Relaxed structures from a DFT study of gaseous AuCl(C2H4); name: chloro(ethylene)gold

They can include metastable forms and fragments. An ion may have rearranged or come apart. Learned potentials proposed many of the starting structures.

The neutral form of AuCl(C2H4) (1 Au, 2 C, 1 Cl and 4 H atoms, singlet), relaxed in ωB97X-D3(BJ):
8
pbc="F F F"
Au 0.115 -1.314 0.114
Cl 0.31 -3.551 0.306
C 0.25 0.696 -0.676
C -0.376 0.748 0.552
H -0.328 0.701 -1.595
H 1.307 0.916 -0.771
H 0.178 1.01 1.447
H -1.457 0.796 0.623

The cation of AuCl(C2H4) (1 Au, 2 C, 1 Cl and 4 H atoms, charge +1, doublet), relaxed in ωB97X-D3(BJ):
8
pbc="F F F"
Au 0.121 -1.353 0.113
Cl 0.32 -3.575 0.301
C 0.238 0.728 -0.678
C -0.373 0.777 0.552
H -0.347 0.704 -1.593
H 1.303 0.92 -0.781
H 0.194 1.008 1.449
H -1.456 0.792 0.637

The anion of AuCl(C2H4) (1 Au, 2 C, 1 Cl and 4 H atoms, charge -1, doublet), relaxed in ωB97X-D3(BJ):
8
pbc="F F F"
Au -0.504 -1.518 -0.118
Cl -0.418 -3.868 -0.272
C 0.839 1.025 0.094
C -0.547 0.56 0.022
H 1.438 1.09 -0.809
H 1.389 0.953 1.027
H -1.124 0.819 0.916
H -1.073 0.939 -0.86
